Relaxed structures: Fm-3m Al(100) on Pa-3 MgTe2(100)

13 cells of Al(100) on 2 of MgTe2(100), with [05-1] along [011]; the film is strained by −1.8% and −1.8% in the plane and +2.2% along its normal. The learned potential PET-MAD placed the film on the substrate, for up to three pairs of terminations. DFT then relaxed up to 6 Å on each side of the interface, with the rest of the substrate held and the rest of the film rigid, and the same atoms of each slab alone.

The interface (Al78Mg28Te56), relaxed in r2SCAN+rVV10:
162
Lattice="7.0431 7.0431 0 -7.0431 7.0431 0 0 0 50.4" pbc="T T F"
Te -0.823 2.591 7.559
Te -2.69 6.107 7.562
Te 4.353 6.107 7.562
Te -0.823 9.634 7.559
Mg -3.384 3.488 8.635
Mg -0.136 7.017 8.639
Mg 6.907 7.017 8.639
Mg -3.384 10.531 8.635
Te 0.804 4.244 9.088
Te -4.318 7.76 9.089
Te 2.725 7.76 9.089
Te 0.804 11.287 9.088
Te -0.826 0.832 11.227
Te -2.698 4.352 11.223
Te 4.345 4.352 11.223
Te -0.826 7.875 11.227
Mg 0.043 3.551 11.908
Mg -3.567 7.072 11.909
Mg 3.476 7.072 11.909
Mg 0.043 10.594 11.908
Te 2.724 2.724 12.748
Te -6.246 6.246 12.748
Te 0.797 6.246 12.748
Te 2.724 9.767 12.748
Te -0.798 2.724 14.674
Te -2.724 6.246 14.674
Te 4.319 6.246 14.674
Te -0.797 9.767 14.674
Mg 0 0 15.472
Mg -3.521 3.522 15.472
Mg 3.522 3.522 15.472
Mg 0 7.043 15.472
Te 0.797 4.319 16.27
Te -4.319 7.841 16.27
Te 2.724 7.841 16.27
Te 0.797 11.362 16.27
Te -0.797 0.797 18.196
Te -2.724 4.319 18.196
Te 4.319 4.319 18.196
Te -0.797 7.841 18.196
Mg 0 3.522 18.994
Mg -3.521 7.043 18.994
Mg 3.521 7.043 18.994
Mg 0 10.565 18.994
Te 2.724 2.724 19.791
Te -6.246 6.246 19.791
Te 0.797 6.246 19.791
Te 2.724 9.767 19.791
Te -0.798 2.724 21.718
Te -2.724 6.246 21.718
Te 4.319 6.246 21.718
Te -0.797 9.767 21.718
Mg 0 0 22.515
Mg -3.521 3.522 22.515
Mg 3.522 3.522 22.515
Mg 0 7.043 22.515
Te 0.797 4.319 23.313
Te -4.319 7.841 23.313
Te 2.724 7.841 23.313
Te 0.797 11.362 23.313
Te -0.797 0.797 25.239
Te -2.724 4.319 25.239
Te 4.319 4.319 25.239
Te -0.797 7.841 25.239
Mg -0.06 3.473 26.075
Mg -3.49 7.012 26.078
Mg -0.075 10.557 26.141
Mg 3.618 7.011 26.17
Te 2.691 2.693 26.749
Te 0.869 6.183 26.705
Te -6.237 6.236 26.784
Te 2.674 9.743 26.754
Mg -0.614 7.398 28.664
Te -0.521 2.869 28.852
Mg -3.02 3.869 28.886
Te -3.151 6.577 28.917
Mg 6.456 7.166 29.049
Te -0.377 10.039 29.041
Mg -3.016 10.677 29.025
Te 3.85 6.36 29.057
Te 2.037 2.768 31.032
Te 1.242 12.745 30.956
Te 2.934 9.227 31.096
Te 0.287 6.233 31.165
Al 1.097 10.46 32.934
Al 2.091 4.703 33.012
Al -3.993 6.344 32.963
Al -1.455 9.904 33.043
Al 0.029 1.834 33.063
Al -3.211 3.77 33.147
Al -0.669 4.456 33.142
Al 4.647 5.402 33.096
Al -1.416 7.222 33.124
Al 4.464 8.055 33.101
Al 1.565 7.596 33.156
Al -3.974 8.985 33.233
Al 0.167 13.188 33.243
Al 1.037 3.258 35.127
Al 0.473 5.984 35.134
Al 3.17 6.51 35.122
Al -5.475 7.6 35.069
Al -0.058 8.697 35.101
Al 2.646 9.241 35.116
Al 2.083 11.946 35.064
Al -1.689 2.708 35.18
Al 3.745 3.792 35.161
Al -2.23 5.472 35.174
Al -0.616 11.378 35.177
Al 5.853 7.067 35.313
Al -2.747 8.128 35.388
Al -0.061 1.659 37.239
Al -3.333 3.808 37.184
Al -0.608 4.337 37.199
Al 2.103 4.909 37.181
Al 4.785 5.426 37.25
Al -3.876 6.494 37.238
Al 1.555 7.609 37.179
Al 4.246 8.141 37.236
Al -4.429 9.233 37.227
Al 1.004 10.301 37.184
Al 0.486 13.017 37.208
Al -1.125 7.041 37.252
Al -1.672 9.775 37.26
Al -1.696 2.722 39.23
Al 1.013 3.264 39.23
Al 3.721 3.806 39.23
Al -2.238 5.431 39.23
Al 0.471 5.973 39.23
Al 3.18 6.514 39.23
Al 5.889 7.056 39.23
Al -5.489 7.598 39.23
Al -2.78 8.14 39.23
Al -0.071 8.682 39.23
Al 2.638 9.223 39.23
Al -0.613 11.39 39.23
Al 2.096 11.932 39.23
Al -0.074 1.638 41.275
Al -3.324 3.805 41.275
Al -0.616 4.346 41.275
Al 2.093 4.888 41.275
Al 4.802 5.43 41.275
Al -3.866 6.514 41.275
Al -1.157 7.055 41.275
Al 1.552 7.597 41.275
Al 4.261 8.139 41.275
Al -4.408 9.222 41.275
Al -1.699 9.764 41.275
Al 1.01 10.306 41.275
Al 0.468 13.015 41.275
Al -1.698 2.72 43.331
Al 1.011 3.262 43.331
Al 3.719 3.804 43.331
Al -2.24 5.429 43.331
Al 0.469 5.971 43.331
Al 3.178 6.513 43.331
Al 5.887 7.054 43.331
Al -5.491 7.596 43.331
Al -2.782 8.138 43.331
Al -0.073 8.68 43.331
Al 2.636 9.222 43.331
Al -0.615 11.389 43.331
Al 2.094 11.931 43.331

The strained slab of Fm-3m Al(100) alone (Al78), relaxed in r2SCAN+rVV10:
78
Lattice="7.0431 7.0431 0 -7.0431 7.0431 0 0 0 24" pbc="T T F"
Al -0.147 1.575 7.014
Al -3.397 3.742 7.014
Al -0.688 4.284 7.014
Al 2.021 4.826 7.014
Al 4.729 5.367 7.014
Al -3.939 6.451 7.014
Al -1.23 6.993 7.014
Al 1.479 7.535 7.014
Al 4.188 8.076 7.014
Al -4.481 9.16 7.014
Al -1.772 9.702 7.014
Al 0.937 10.243 7.014
Al 0.395 12.952 7.014
Al -1.772 2.659 9.03
Al 0.937 3.2 9.03
Al 3.646 3.742 9.03
Al -2.314 5.367 9.03
Al 0.395 5.909 9.03
Al 3.104 6.451 9.03
Al 5.813 6.993 9.03
Al -5.564 7.535 9.03
Al -2.855 8.076 9.03
Al -0.146 8.618 9.03
Al 2.562 9.16 9.03
Al -0.688 11.327 9.03
Al 2.021 11.869 9.03
Al -0.146 1.575 11.04
Al -3.397 3.742 11.04
Al -0.688 4.284 11.04
Al 2.021 4.826 11.04
Al 4.73 5.368 11.04
Al -3.939 6.451 11.04
Al -1.23 6.993 11.04
Al 1.479 7.535 11.04
Al 4.188 8.076 11.04
Al -4.48 9.16 11.04
Al -1.771 9.702 11.04
Al 0.937 10.244 11.04
Al 0.396 12.953 11.04
Al -1.771 2.659 13.02
Al 0.938 3.201 13.02
Al 3.647 3.742 13.02
Al -2.313 5.368 13.02
Al 0.396 5.909 13.02
Al 3.105 6.451 13.02
Al 5.814 6.993 13.02
Al -5.564 7.535 13.02
Al -2.855 8.076 13.02
Al -0.146 8.618 13.02
Al 2.563 9.16 13.02
Al -0.688 11.327 13.02
Al 2.021 11.869 13.02
Al -0.149 1.574 15.065
Al -3.399 3.741 15.065
Al -0.69 4.283 15.065
Al 2.018 4.825 15.065
Al 4.727 5.367 15.065
Al -3.941 6.45 15.065
Al -1.232 6.992 15.065
Al 1.477 7.534 15.065
Al 4.185 8.075 15.065
Al -4.483 9.159 15.065
Al -1.774 9.701 15.065
Al 0.935 10.243 15.065
Al 0.393 12.951 15.065
Al -1.773 2.657 17.122
Al 0.936 3.199 17.122
Al 3.644 3.74 17.122
Al -2.315 5.366 17.122
Al 0.394 5.908 17.122
Al 3.103 6.449 17.122
Al 5.812 6.991 17.122
Al -5.566 7.533 17.122
Al -2.857 8.075 17.122
Al -0.148 8.616 17.122
Al 2.561 9.158 17.122
Al -0.69 11.325 17.122
Al 2.019 11.867 17.122
